Relaxed structures from a DFT study of an adatom of Ni on free-standing monolayer 1T-ZrS2

They can include metastable forms and reference structures, such as a clean host or a free molecule. Learned potentials proposed many of the starting structures, and made any amorphous part.

A slab (NiS72Zr36, charge +1, net moment 1 μB), relaxed in HSE06:
109
Lattice="22.0655 0 0 -11.0328 19.1093 0 0 0 19" pbc="T T F"
S 1.911 1.102 7.622
S 20.16 1.094 7.598
S 11.029 16.914 7.595
S 16.519 1.085 7.741
S 0.008 4.244 7.703
S 18.339 4.263 7.718
S -1.849 7.434 7.719
S 1.857 7.432 7.735
S -3.688 10.612 7.732
S 0.005 10.619 7.729
S 12.862 13.75 7.716
S -5.52 13.793 7.722
S -1.835 13.807 7.731
S 1.846 13.807 7.74
S 5.527 13.796 7.746
S 9.199 13.762 7.736
S -7.352 16.996 7.707
S -3.669 17.002 7.74
S 3.677 16.999 7.749
S 7.364 16.993 7.728
S 5.542 1.086 7.757
S 9.199 1.08 7.789
S 12.865 1.077 7.785
S 7.363 4.249 7.809
S 3.713 4.256 7.754
S 11.026 4.251 7.816
S 14.689 4.251 7.788
S 5.535 7.426 7.783
S 9.196 7.422 7.813
S 12.856 7.421 7.8
S 16.523 7.428 7.757
S 3.693 10.613 7.751
S 7.366 10.603 7.779
S 11.027 10.595 7.784
S 14.695 10.596 7.757
S 0.004 17.003 7.757
Zr 0.003 0.001 8.771
Zr 3.721 0.007 9.132
Zr 18.342 0.024 9.116
Zr 1.864 3.22 9.125
Zr 20.188 3.224 9.08
Zr -0.003 6.387 9.137
Zr -5.505 15.913 9.141
Zr 9.192 15.872 9.108
Zr 12.884 15.869 9.078
Zr 11.032 0 9.212
Zr 14.692 0 9.199
Zr 5.532 3.194 9.232
Zr 12.863 3.189 9.241
Zr 16.525 3.201 9.205
Zr -3.687 6.39 9.168
Zr 3.683 6.386 9.196
Zr 7.359 6.372 9.247
Zr 14.702 6.374 9.225
Zr 9.193 9.545 9.235
Zr 12.871 9.545 9.222
Zr -5.517 9.554 9.181
Zr -1.838 9.562 9.152
Zr 1.838 9.561 9.164
Zr 5.516 9.553 9.206
Zr -7.343 12.721 9.169
Zr -3.671 12.737 9.154
Zr 0.002 12.741 9.165
Zr 3.675 12.74 9.173
Zr 7.345 12.723 9.195
Zr 11.034 12.71 9.203
Zr -1.834 15.921 9.171
Zr 1.838 15.922 9.177
Zr 5.511 15.921 9.162
Zr -3.661 19.106 9.201
Zr 9.197 3.187 9.251
Zr 11.031 6.368 9.257
S -0.032 2.106 10.512
S -9.234 18.028 10.513
S 9.262 18.081 10.517
S 3.63 2.098 10.593
S 14.725 2.116 10.647
S 18.426 2.114 10.567
S -1.836 5.29 10.56
S 1.819 5.293 10.585
S 16.568 5.311 10.631
S -3.667 8.495 10.602
S -0.005 8.484 10.586
S 3.662 8.497 10.624
S 14.724 8.502 10.644
S -5.51 11.686 10.603
S -1.84 11.677 10.591
S 1.836 11.679 10.601
S 5.512 11.689 10.626
S 9.194 11.694 10.642
S 12.881 11.692 10.629
S -7.373 14.873 10.562
S -3.689 14.862 10.59
S 0 14.859 10.604
S 3.69 14.869 10.605
S 7.381 14.884 10.587
S 11.043 14.9 10.563
S -5.541 18.038 10.59
S -1.844 18.032 10.63
S 1.847 18.037 10.631
S 5.549 18.057 10.591
S 7.342 2.107 10.66
S 11.034 2.109 10.669
S 5.495 5.307 10.657
S 9.188 5.306 10.685
S 12.881 5.308 10.675
S 7.343 8.502 10.663
S 11.036 8.502 10.672
Ni 0.038 0.027 11.405

A slab (NiS72Zr36, net moment 2 μB), relaxed in HSE06:
109
Lattice="22.0655 0 0 -11.0328 19.1093 0 0 0 19" pbc="T T F"
S 1.847 1.059 7.78
S 5.523 1.061 7.795
S 9.196 1.06 7.809
S 12.879 1.062 7.814
S 16.555 1.058 7.806
S 20.218 1.059 7.79
S -0.001 4.244 7.789
S 3.683 4.242 7.783
S 7.362 4.241 7.799
S 11.039 4.243 7.808
S 14.714 4.24 7.814
S 18.382 4.241 7.797
S -1.844 7.431 7.791
S 1.839 7.431 7.783
S 5.522 7.428 7.785
S 9.202 7.428 7.799
S 12.874 7.431 7.808
S 16.545 7.43 7.804
S -3.683 10.62 7.8
S -0.004 10.619 7.787
S 3.678 10.617 7.783
S 7.362 10.614 7.783
S 11.037 10.611 7.795
S 14.706 10.618 7.802
S -5.522 13.805 7.807
S -1.844 13.804 7.8
S 1.836 13.806 7.791
S 5.518 13.804 7.789
S 9.201 13.796 7.78
S 12.867 13.802 7.8
S -7.357 16.99 7.8
S -3.681 16.989 7.803
S 0 16.991 7.804
S 3.679 16.994 7.797
S 7.354 16.995 7.791
S 11.037 16.984 7.776
Zr 0.002 0.037 9.171
Zr 3.718 0.02 9.205
Zr 11.036 0.001 9.239
Zr 18.353 0.02 9.22
Zr -1.838 3.198 9.228
Zr 1.844 3.197 9.222
Zr 5.523 3.196 9.239
Zr 9.198 3.184 9.243
Zr -3.677 6.371 9.23
Zr 0 6.374 9.215
Zr 3.679 6.372 9.214
Zr 7.36 6.367 9.221
Zr 11.035 6.367 9.243
Zr 14.712 6.366 9.239
Zr 9.187 9.543 9.239
Zr -5.516 9.554 9.234
Zr -1.84 9.555 9.226
Zr 1.838 9.556 9.216
Zr 5.516 9.552 9.214
Zr -7.35 12.736 9.242
Zr -3.677 12.739 9.236
Zr -0.001 12.74 9.226
Zr 3.674 12.738 9.216
Zr 7.347 12.729 9.221
Zr 11.036 12.694 9.205
Zr -9.182 15.918 9.199
Zr -5.511 15.922 9.242
Zr -1.838 15.924 9.234
Zr 1.838 15.924 9.23
Zr 5.506 15.918 9.228
Zr 9.163 15.904 9.172
Zr 12.875 3.183 9.252
Zr 16.548 3.195 9.258
Zr 12.882 9.542 9.251
Zr -3.662 19.107 9.251
Zr 3.669 19.106 9.258
S 0.005 2.108 10.66
S 3.676 2.125 10.654
S 7.353 2.125 10.679
S 11.033 2.119 10.678
S 14.716 2.12 10.692
S 18.402 2.115 10.669
S -1.83 5.308 10.659
S 1.839 5.309 10.651
S 5.514 5.315 10.66
S 9.189 5.311 10.67
S 12.875 5.31 10.678
S 16.556 5.313 10.68
S -3.674 8.493 10.667
S 0.004 8.491 10.653
S 3.679 8.493 10.651
S 7.348 8.492 10.66
S 11.03 8.494 10.678
S 14.716 8.493 10.678
S -5.516 11.68 10.671
S -1.837 11.677 10.663
S 1.842 11.676 10.653
S 5.516 11.678 10.651
S 9.192 11.678 10.654
S 12.863 11.684 10.668
S 11.012 14.804 10.722
S -7.375 14.874 10.678
S -3.679 14.862 10.672
S 0.002 14.86 10.668
S 3.682 14.855 10.66
S 7.372 14.866 10.66
S -1.835 18.043 10.678
S 1.838 18.039 10.68
S 5.531 18.04 10.669
S -9.154 18.095 10.721
S -5.526 18.053 10.669
S 9.183 18.055 10.713
Ni 11.072 16.963 11.224

A slab (NiS72Zr36, charge +2, net moment 2 μB), relaxed in rev-vdW-DF2:
109
Lattice="21.9866 0 0 -10.9933 19.041 0 0 0 19" pbc="T T F"
S 10.993 16.925 7.81
S 1.86 1.069 7.877
S 20.126 1.069 7.877
S 0 4.227 7.915
S -1.845 7.395 7.924
S 1.844 7.394 7.924
S -3.679 10.572 7.923
S 0 10.578 7.912
S 3.679 10.572 7.924
S 9.165 13.721 7.876
S 12.821 13.721 7.876
S -5.501 13.753 7.914
S -1.835 13.767 7.924
S 1.834 13.767 7.924
S 5.5 13.753 7.915
S -7.305 16.944 7.877
S 7.304 16.944 7.877
S 5.534 1.079 7.963
S 9.164 1.076 8.03
S 12.822 1.076 8.03
S 16.451 1.079 7.963
S 3.697 4.223 7.96
S 7.347 4.224 8.03
S 14.639 4.224 8.03
S 18.289 4.223 7.959
S 5.524 7.388 7.973
S 9.175 7.392 8.03
S 12.811 7.392 8.029
S 16.461 7.388 7.972
S 10.993 10.533 7.962
S 7.352 10.553 7.96
S 14.634 10.553 7.959
S -3.655 16.958 7.96
S 0 16.958 7.973
S 3.654 16.958 7.96
S 10.993 4.231 8.062
Zr -0.001 0.04 9.213
Zr -9.127 15.847 9.212
Zr 9.126 15.847 9.212
Zr 3.725 0.035 9.319
Zr 18.26 0.035 9.319
Zr 10.993 12.623 9.318
Zr -1.835 3.2 9.37
Zr 1.834 3.2 9.37
Zr -3.663 6.357 9.395
Zr 0 6.358 9.365
Zr 3.662 6.357 9.396
Zr -5.487 9.516 9.394
Zr -1.829 9.522 9.364
Zr 1.828 9.522 9.364
Zr 5.486 9.516 9.397
Zr -7.307 12.678 9.369
Zr -3.655 12.688 9.364
Zr -0.001 12.69 9.364
Zr 3.654 12.688 9.365
Zr 7.306 12.678 9.37
Zr -5.473 15.856 9.37
Zr -1.825 15.86 9.395
Zr 1.824 15.86 9.396
Zr 5.472 15.856 9.37
Zr 10.993 0.003 9.47
Zr 5.505 3.197 9.474
Zr 9.166 3.176 9.517
Zr 12.821 3.176 9.517
Zr 16.481 3.197 9.473
Zr 7.332 6.345 9.47
Zr 10.993 6.341 9.517
Zr 14.654 6.345 9.471
Zr 9.144 9.5 9.473
Zr 12.842 9.5 9.473
Zr -3.64 19.036 9.474
Zr 3.638 19.036 9.474
S 0 2.052 10.778
S 3.627 2.079 10.838
S 18.358 2.079 10.838
S -1.818 5.277 10.832
S 1.817 5.277 10.832
S -3.652 8.47 10.84
S -0.001 8.461 10.817
S 3.65 8.47 10.841
S -1.833 11.636 10.817
S 1.832 11.636 10.818
S -5.5 11.654 10.831
S 5.499 11.654 10.832
S 9.174 11.686 10.837
S 12.812 11.686 10.837
S -7.384 14.841 10.778
S -3.682 14.802 10.832
S -0.001 14.793 10.84
S 3.681 14.802 10.832
S 7.384 14.841 10.778
S 10.993 14.801 10.835
S -9.155 17.986 10.835
S -5.547 17.969 10.838
S 5.546 17.969 10.838
S 9.154 17.987 10.836
S 7.305 2.102 10.929
S 14.681 2.102 10.929
S 5.467 5.299 10.901
S 16.52 5.299 10.9
S 7.305 8.483 10.901
S 10.993 8.489 10.929
S 14.681 8.483 10.9
S -1.839 17.952 10.901
S 1.838 17.952 10.901
S 10.993 2.097 10.953
S 9.145 5.298 10.953
S 12.841 5.298 10.953
Ni 10.993 16.925 11.19

A slab (NiS72Zr36, charge +1, net moment 1 μB), relaxed in rev-vdW-DF2:
109
Lattice="21.9866 0 0 -10.9933 19.041 0 0 0 19" pbc="T T F"
S 10.993 16.925 7.83
S 1.848 1.066 7.888
S 5.509 1.065 7.938
S 20.138 1.068 7.896
S -0.003 4.23 7.915
S 3.679 4.229 7.926
S 18.307 4.224 7.944
S -1.84 7.402 7.921
S 1.836 7.403 7.915
S 5.507 7.399 7.928
S 16.479 7.396 7.943
S -3.672 10.577 7.921
S -0.003 10.581 7.915
S 3.668 10.578 7.915
S 7.338 10.567 7.925
S 10.993 10.562 7.935
S 14.647 10.569 7.936
S 9.163 13.735 7.888
S 12.819 13.732 7.892
S -5.501 13.755 7.918
S -1.835 13.76 7.922
S 1.832 13.761 7.922
S 5.497 13.756 7.916
S -7.314 16.942 7.893
S -3.663 16.94 7.939
S 0.002 16.939 7.946
S 3.664 16.942 7.946
S 7.312 16.936 7.898
S 9.163 1.06 7.965
S 12.833 1.062 7.975
S 16.485 1.061 7.954
S 7.34 4.224 7.956
S 11.002 4.225 7.978
S 14.657 4.222 7.974
S 9.172 7.397 7.955
S 12.824 7.4 7.963
Zr 0.002 0.025 9.273
Zr 3.691 0.018 9.341
Zr 10.992 12.659 9.338
Zr -9.145 15.858 9.259
Zr 9.141 15.854 9.273
Zr 7.341 0 9.418
Zr 10.995 0.003 9.416
Zr 18.304 0.011 9.354
Zr -1.831 3.19 9.376
Zr 1.837 3.19 9.364
Zr 5.499 3.186 9.409
Zr 9.163 3.176 9.426
Zr 12.825 3.174 9.441
Zr 16.491 3.184 9.432
Zr 7.332 6.345 9.395
Zr 10.992 6.344 9.423
Zr 14.656 6.344 9.413
Zr -3.663 6.353 9.384
Zr 0.002 6.354 9.363
Zr 3.666 6.352 9.372
Zr -5.493 9.518 9.38
Zr -1.83 9.521 9.368
Zr 1.831 9.522 9.363
Zr 5.493 9.516 9.371
Zr 9.152 9.511 9.407
Zr 12.832 9.509 9.414
Zr -7.318 12.686 9.372
Zr -3.66 12.691 9.368
Zr 0 12.692 9.369
Zr 3.66 12.689 9.364
Zr 7.317 12.681 9.364
Zr -5.485 15.861 9.374
Zr -1.829 15.865 9.382
Zr 1.828 15.863 9.387
Zr 5.484 15.859 9.378
Zr 3.656 19.036 9.434
S 0.008 2.078 10.796
S 3.653 2.111 10.822
S 18.346 2.098 10.838
S -1.821 5.285 10.828
S 1.829 5.285 10.82
S 5.488 5.298 10.845
S -3.659 8.468 10.831
S 0.001 8.463 10.818
S 3.661 8.465 10.822
S 7.318 8.467 10.844
S -5.501 11.645 10.827
S -1.834 11.637 10.821
S 1.833 11.635 10.819
S 5.5 11.641 10.82
S 9.161 11.648 10.821
S 12.816 11.66 10.827
S -7.368 14.831 10.793
S -3.675 14.808 10.828
S -0.002 14.802 10.833
S 3.674 14.802 10.83
S 7.368 14.821 10.797
S -5.525 17.979 10.83
S 5.526 17.972 10.839
S 9.159 17.987 10.835
S 7.32 2.113 10.864
S 10.991 2.108 10.879
S 14.67 2.109 10.881
S 9.154 5.294 10.869
S 12.832 5.295 10.878
S 16.504 5.298 10.863
S 10.992 8.471 10.862
S 14.666 8.473 10.856
S 10.984 14.771 10.856
S -9.138 18.01 10.852
S -1.837 17.97 10.858
S 1.832 17.967 10.865
Ni 11.019 16.904 11.17

A slab (NiS72Zr36), relaxed in rev-vdW-DF2:
109
Lattice="21.9866 0 0 -10.9933 19.041 0 0 0 19" pbc="T T F"
S 10.991 16.924 7.845
S 16.499 1.05 7.933
S 1.841 1.064 7.901
S 5.487 1.051 7.919
S 9.16 1.053 7.914
S 12.832 1.053 7.921
S 20.141 1.063 7.908
S -0.003 4.233 7.919
S 3.663 4.233 7.914
S 7.325 4.229 7.91
S 10.995 4.23 7.909
S 14.663 4.227 7.917
S 18.322 4.231 7.922
S -1.834 7.406 7.922
S 1.832 7.408 7.922
S 5.493 7.41 7.917
S 9.161 7.411 7.912
S 12.826 7.409 7.913
S 16.493 7.406 7.917
S -3.664 10.577 7.922
S 0.001 10.58 7.927
S 3.664 10.58 7.928
S 7.326 10.582 7.923
S 10.992 10.591 7.924
S 14.659 10.579 7.918
S -5.495 13.75 7.92
S 9.158 13.739 7.91
S 12.825 13.738 7.905
S -1.829 13.751 7.925
S 1.833 13.753 7.932
S 5.494 13.753 7.933
S -7.318 16.929 7.901
S -3.662 16.922 7.918
S 0.003 16.92 7.924
S 3.665 16.923 7.932
S 7.315 16.93 7.915
Zr 0.001 0.005 9.322
Zr -9.155 15.864 9.32
Zr 9.156 15.864 9.327
Zr 10.993 0.002 9.368
Zr 14.664 -0.001 9.384
Zr -1.834 3.177 9.374
Zr 1.834 3.176 9.366
Zr 5.492 3.169 9.367
Zr 9.16 3.173 9.358
Zr 12.827 3.173 9.363
Zr 16.494 3.169 9.378
Zr 0 6.348 9.369
Zr 3.667 6.346 9.372
Zr 7.331 6.346 9.36
Zr 10.993 6.348 9.358
Zr 14.655 6.346 9.363
Zr 18.319 6.347 9.375
Zr -1.833 9.52 9.376
Zr 1.832 9.52 9.378
Zr 5.498 9.517 9.378
Zr 9.163 9.527 9.372
Zr 12.823 9.526 9.371
Zr 16.488 9.518 9.374
Zr -7.327 12.691 9.372
Zr -3.663 12.693 9.371
Zr 0 12.694 9.381
Zr 3.663 12.693 9.381
Zr 7.327 12.69 9.381
Zr 10.994 12.711 9.372
Zr -5.493 15.866 9.37
Zr -1.831 15.87 9.377
Zr 1.831 15.87 9.386
Zr 5.493 15.867 9.387
Zr -7.343 19.032 9.363
Zr -3.671 19.039 9.369
Zr 7.345 19.032 9.378
S 0.003 2.095 10.811
S 3.663 2.118 10.817
S 7.328 2.116 10.816
S 10.991 2.119 10.816
S 14.656 2.119 10.827
S 18.325 2.121 10.829
S -1.831 5.288 10.825
S 1.832 5.286 10.822
S 5.5 5.289 10.817
S 9.161 5.288 10.811
S 12.823 5.29 10.814
S 16.486 5.293 10.823
S -3.666 8.462 10.827
S -0.001 8.46 10.828
S 3.665 8.46 10.828
S 7.33 8.457 10.821
S 10.994 8.461 10.819
S 14.657 8.46 10.82
S -5.499 11.637 10.825
S -1.835 11.635 10.829
S 1.831 11.634 10.834
S 5.499 11.635 10.833
S 9.16 11.634 10.827
S 12.83 11.635 10.823
S -7.346 14.82 10.811
S -3.668 14.81 10.825
S -0.003 14.81 10.834
S 3.666 14.809 10.838
S 7.351 14.82 10.822
S -5.496 17.981 10.819
S -1.833 17.986 10.822
S 1.827 17.987 10.831
S 5.496 17.982 10.835
S 10.997 14.776 10.858
S -9.129 18 10.853
S 9.135 18.001 10.86
Ni 10.995 16.925 11.155

A slab (NiS72Zr36, charge -1, net moment 1 μB), relaxed in rev-vdW-DF2:
109
Lattice="21.9866 0 0 -10.9933 19.041 0 0 0 19" pbc="T T F"
S 20.154 1.057 7.849
S 1.843 1.067 7.922
S 5.497 1.06 7.929
S 9.161 1.06 7.935
S 12.825 1.06 7.929
S 16.479 1.067 7.923
S 0.013 4.236 7.921
S 3.655 4.226 7.948
S 7.327 4.232 7.946
S 10.995 4.232 7.946
S 14.668 4.226 7.948
S 18.309 4.236 7.922
S -1.832 7.405 7.93
S 1.834 7.404 7.929
S 5.496 7.403 7.946
S 9.161 7.405 7.944
S 12.826 7.403 7.946
S 16.488 7.404 7.929
S -3.668 10.576 7.925
S 0.003 10.576 7.925
S 3.666 10.577 7.935
S 7.331 10.58 7.946
S 10.992 10.58 7.947
S 14.656 10.577 7.936
S 12.824 13.75 7.93
S -5.501 13.75 7.925
S -1.832 13.752 7.915
S 1.836 13.75 7.925
S 5.498 13.75 7.93
S 9.161 13.763 7.949
S -7.329 16.925 7.93
S -3.665 16.929 7.925
S 0.001 16.929 7.925
S 3.664 16.925 7.93
S 7.331 16.911 7.923
S 10.991 16.911 7.923
Zr 18.319 -0.002 9.343
Zr -1.832 3.176 9.341
Zr -10.99 19.039 9.342
Zr 3.664 0 9.386
Zr 7.328 0.005 9.389
Zr 10.994 0.005 9.389
Zr 14.658 0 9.386
Zr 1.814 3.163 9.397
Zr 5.488 3.173 9.399
Zr 9.161 3.176 9.393
Zr 12.835 3.173 9.399
Zr 16.508 3.163 9.398
Zr -3.664 6.347 9.386
Zr 0 6.347 9.385
Zr 3.659 6.34 9.398
Zr 7.327 6.346 9.4
Zr 10.995 6.346 9.4
Zr 14.663 6.339 9.399
Zr -1.832 9.521 9.376
Zr 1.836 9.517 9.389
Zr 5.498 9.519 9.393
Zr 9.161 9.523 9.401
Zr 12.824 9.519 9.393
Zr 16.486 9.517 9.389
Zr -3.666 12.693 9.372
Zr 0.002 12.693 9.372
Zr 3.669 12.693 9.389
Zr 7.332 12.702 9.399
Zr 10.989 12.702 9.4
Zr 14.653 12.692 9.39
Zr -9.161 15.867 9.386
Zr -5.496 15.867 9.377
Zr -1.832 15.869 9.372
Zr 1.831 15.867 9.376
Zr 5.497 15.868 9.386
Zr 9.161 15.888 9.399
S 3.667 2.108 10.847
S 7.331 2.113 10.847
S 10.991 2.113 10.847
S 14.655 2.108 10.848
S -1.832 5.272 10.838
S 1.826 5.295 10.847
S 16.496 5.295 10.848
S -3.661 8.463 10.836
S -0.004 8.463 10.836
S 3.664 8.466 10.847
S 14.658 8.466 10.847
S -5.493 11.638 10.84
S -1.832 11.638 10.827
S 1.828 11.638 10.84
S 5.493 11.635 10.847
S 12.829 11.635 10.848
S -7.326 14.812 10.837
S -3.663 14.809 10.827
S -0.001 14.809 10.827
S 3.661 14.812 10.836
S 7.32 14.811 10.848
S 11.002 14.812 10.849
S -9.176 17.992 10.838
S -5.498 17.979 10.836
S -1.832 17.979 10.84
S 1.833 17.98 10.836
S 5.511 17.992 10.839
S 0.034 2.135 10.882
S 18.289 2.135 10.883
S 5.494 5.288 10.861
S 9.161 5.287 10.854
S 12.828 5.287 10.861
S 7.327 8.463 10.854
S 10.995 8.463 10.854
S 9.161 11.639 10.861
S 9.161 17.945 10.883
Ni 20.155 1.057 11.151

A slab (NiS72Zr36, charge -2), relaxed in rev-vdW-DF2:
109
Lattice="21.9866 0 0 -10.9933 19.041 0 0 0 19" pbc="T T F"
S 1.844 1.068 7.936
S 5.497 1.057 7.933
S 9.161 1.057 7.946
S 12.825 1.057 7.933
S 16.479 1.068 7.936
S 20.154 1.058 7.859
S 0.015 4.236 7.936
S 7.326 4.229 7.944
S 10.996 4.229 7.944
S 18.308 4.236 7.936
S -1.832 7.406 7.946
S 1.832 7.406 7.933
S 5.494 7.404 7.944
S 9.161 7.405 7.93
S 12.829 7.404 7.944
S 16.491 7.406 7.933
S -3.666 10.578 7.946
S 0.002 10.578 7.946
S 3.664 10.579 7.946
S 7.328 10.582 7.944
S 10.994 10.582 7.944
S 14.659 10.579 7.946
S -5.498 13.751 7.946
S -1.832 13.752 7.937
S 1.834 13.751 7.946
S 5.496 13.752 7.933
S 12.826 13.752 7.933
S -7.328 16.925 7.947
S -3.664 16.927 7.946
S 0 16.927 7.946
S 3.664 16.925 7.947
S 7.332 16.91 7.936
S 10.99 16.91 7.936
S 3.649 4.223 7.954
S 14.673 4.223 7.954
S 9.161 13.769 7.954
Zr 3.661 0.001 9.401
Zr 7.325 0.007 9.406
Zr 10.997 0.007 9.406
Zr 14.661 0.001 9.401
Zr -1.832 3.178 9.359
Zr 1.808 3.159 9.419
Zr 5.483 3.173 9.402
Zr 9.161 3.176 9.393
Zr 12.839 3.173 9.401
Zr 16.515 3.159 9.419
Zr -3.664 6.344 9.401
Zr -0.001 6.344 9.4
Zr 3.657 6.335 9.402
Zr 7.326 6.345 9.395
Zr 10.997 6.345 9.394
Zr 14.665 6.335 9.402
Zr -1.832 9.52 9.398
Zr 1.837 9.514 9.406
Zr 5.499 9.519 9.393
Zr 9.161 9.524 9.395
Zr 12.824 9.519 9.393
Zr 16.485 9.514 9.406
Zr -3.668 12.692 9.399
Zr 0.003 12.692 9.399
Zr 3.673 12.693 9.406
Zr 7.335 12.706 9.402
Zr 10.987 12.706 9.402
Zr 14.65 12.693 9.407
Zr -9.164 15.87 9.401
Zr -5.497 15.868 9.398
Zr -1.832 15.871 9.399
Zr 1.833 15.868 9.398
Zr 5.499 15.87 9.401
Zr 9.161 15.896 9.419
Zr -10.99 19.039 9.359
Zr 7.325 19.039 9.358
S 0.036 2.137 10.907
S 3.668 2.107 10.862
S 7.332 2.118 10.856
S 10.99 2.118 10.856
S 14.654 2.107 10.862
S 18.287 2.136 10.907
S -1.832 5.272 10.865
S 1.827 5.297 10.862
S 5.496 5.288 10.869
S 9.161 5.288 10.85
S 12.827 5.288 10.868
S 16.495 5.296 10.862
S -3.661 8.462 10.855
S -0.004 8.462 10.855
S 3.668 8.464 10.856
S 7.328 8.463 10.851
S 10.994 8.463 10.85
S 14.654 8.464 10.856
S -5.496 11.636 10.866
S -1.832 11.635 10.854
S 1.831 11.637 10.866
S 5.497 11.632 10.856
S 9.161 11.638 10.869
S 12.825 11.632 10.856
S -7.327 14.813 10.856
S -3.665 14.81 10.854
S 0.001 14.81 10.854
S 3.663 14.813 10.855
S 7.32 14.811 10.862
S 11.002 14.811 10.862
S 9.161 17.942 10.907
S -9.176 17.991 10.866
S -5.498 17.98 10.855
S -1.832 17.982 10.866
S 1.834 17.98 10.855
S 5.511 17.992 10.865
Ni 20.155 1.058 11.141
